Relaxed crystal structures

Rb2ZnH4 (Pnma), relaxed in r2SCAN:
{"group": "Pnma", "cell": {"a": 8.141, "b": 6.002, "c": 10.556}, "sites": [["Rb", "4c", 0.0169, 0.25, 0.1849], ["Rb", "4c", 0.3406, 0.25, 0.9048], ["Zn", "4c", 0.2579, 0.25, 0.5827], ["H", "4c", 0.1946, 0.25, 0.434], ["H", "4c", 0.4591, 0.25, 0.5933], ["H", "8d", 0.1837, 0.0263, 0.6522]]}

RbBH4 (P42/nmc), relaxed in r2SCAN:
{"group": "P4_2/nmc", "origin": 1, "cell": {"a": 4.9, "c": 6.903}, "sites": [["Rb", "2a", 0, 0, 0], ["B", "2b", 0, 0, 0.5], ["H", "8g", 0, 0.2042, 0.6024]]}
